Relaxed crystal structures

Ge3Si (R-3m), relaxed in r2SCAN:
{"group": "R-3m", "cell": {"a": 3.912, "c": 39.179}, "sites": [["Ge", "6c", 0, 0, 0.0316], ["Ge", "6c", 0, 0, 0.1948], ["Ge", "6c", 0, 0, 0.4466], ["Si", "6c", 0, 0, 0.3854]]}

Ge13Si4 (Fd-3m), no spin, relaxed in r2SCAN:
{"group": "Fd-3m", "origin": 2, "cell": {"a": 15.11}, "sites": [["Ge", "8a", 0.125, 0.125, 0.125], ["Si", "32e", 0.2164, 0.2164, 0.2164], ["Ge", "96g", 0.1828, 0.1828, 0.3683]]}

Ge3Si (R-3), relaxed in r2SCAN:
{"group": "R-3", "cell": {"a": 9.713, "c": 5.978}, "sites": [["Si", "6c", 0, 0, 0.1935], ["Ge", "18f", 0.2312, 0.9683, 0.2622]]}

Ge3Si (Pmma), relaxed in r2SCAN:
{"group": "Pmma", "cell": {"a": 3.969, "b": 3.969, "c": 112.343}, "sites": [["Si", "2e", 0.25, 0, 0.0059], ["Si", "2f", 0.25, 0.5, 0.0177], ["Si", "2f", 0.75, 0.5, 0.0296], ["Si", "2e", 0.75, 0, 0.0414], ["Si", "2e", 0.25, 0, 0.0532], ["Si", "2f", 0.25, 0.5, 0.0651], ["Si", "2f", 0.75, 0.5, 0.0769], ["Si", "2e", 0.75, 0, 0.0887], ["Si", "2e", 0.25, 0, 0.1006], ["Si", "2f", 0.25, 0.5, 0.1124], ["Ge", "2f", 0.75, 0.5, 0.1246], ["Ge", "2e", 0.75, 0, 0.1374], ["Ge", "2e", 0.25, 0, 0.1501], ["Ge", "2f", 0.25, 0.5, 0.1628], ["Ge", "2f", 0.75, 0.5, 0.1755], ["Ge", "2e", 0.75, 0, 0.1882], ["Ge", "2e", 0.25, 0, 0.201], ["Ge", "2f", 0.25, 0.5, 0.2137], ["Ge", "2f", 0.75, 0.5, 0.2264], ["Ge", "2e", 0.75, 0, 0.2391], ["Ge", "2e", 0.25, 0, 0.2519], ["Ge", "2f", 0.25, 0.5, 0.2646], ["Ge", "2f", 0.75, 0.5, 0.2773], ["Ge", "2e", 0.75, 0, 0.29], ["Ge", "2e", 0.25, 0, 0.3028], ["Ge", "2f", 0.25, 0.5, 0.3155], ["Ge", "2f", 0.75, 0.5, 0.3282], ["Ge", "2e", 0.75, 0, 0.3409], ["Ge", "2e", 0.25, 0, 0.3537], ["Ge", "2f", 0.25, 0.5, 0.3664], ["Ge", "2f", 0.75, 0.5, 0.3791], ["Ge", "2e", 0.75, 0, 0.3918], ["Ge", "2e", 0.25, 0, 0.4046], ["Ge", "2f", 0.25, 0.5, 0.4173], ["Ge", "2f", 0.75, 0.5, 0.43], ["Ge", "2e", 0.75, 0, 0.4427], ["Ge", "2e", 0.25, 0, 0.4555], ["Ge", "2f", 0.25, 0.5, 0.4682], ["Ge", "2f", 0.75, 0.5, 0.4809], ["Ge", "2e", 0.75, 0, 0.4936]]}

Ge3Si (R-3m), relaxed in r2SCAN:
{"group": "R-3m", "cell": {"a": 3.967, "c": 38.861}, "sites": [["Si", "6c", 0, 0, 0.0302], ["Ge", "6c", 0, 0, 0.2829], ["Ge", "6c", 0, 0, 0.2197], ["Ge", "6c", 0, 0, 0.4684]]}

Ge3Si (Pmna), relaxed in r2SCAN:
{"group": "Pmna", "cell": {"a": 3.969, "b": 15.888, "c": 5.606}, "sites": [["Si", "4h", 0, 0.0586, 0.1304], ["Ge", "4h", 0, 0.1815, 0.8783], ["Ge", "4h", 0, 0.3094, 0.1233], ["Ge", "4h", 0, 0.4365, 0.8761]]}

Ge3Si (Pmma), relaxed in r2SCAN:
{"group": "Pmma", "cell": {"a": 3.968, "b": 15.883, "c": 11.218}, "sites": [["Si", "2e", 0.25, 0, 0.8149], ["Si", "2e", 0.25, 0, 0.3046], ["Si", "4k", 0.25, 0.1204, 0.9404], ["Ge", "4k", 0.25, 0.1197, 0.4358], ["Ge", "4k", 0.25, 0.2447, 0.8161], ["Ge", "4k", 0.25, 0.2463, 0.3113], ["Ge", "4k", 0.25, 0.3734, 0.9369], ["Ge", "4k", 0.25, 0.3725, 0.4367], ["Ge", "2f", 0.25, 0.5, 0.8121], ["Ge", "2f", 0.25, 0.5, 0.3141]]}

Ge3Si (Pmma), relaxed in r2SCAN:
{"group": "Pmma", "cell": {"a": 3.966, "b": 7.936, "c": 5.611}, "sites": [["Ge", "2e", 0.25, 0, 0.1272], ["Ge", "4k", 0.25, 0.2559, 0.3722], ["Si", "2f", 0.25, 0.5, 0.1178]]}
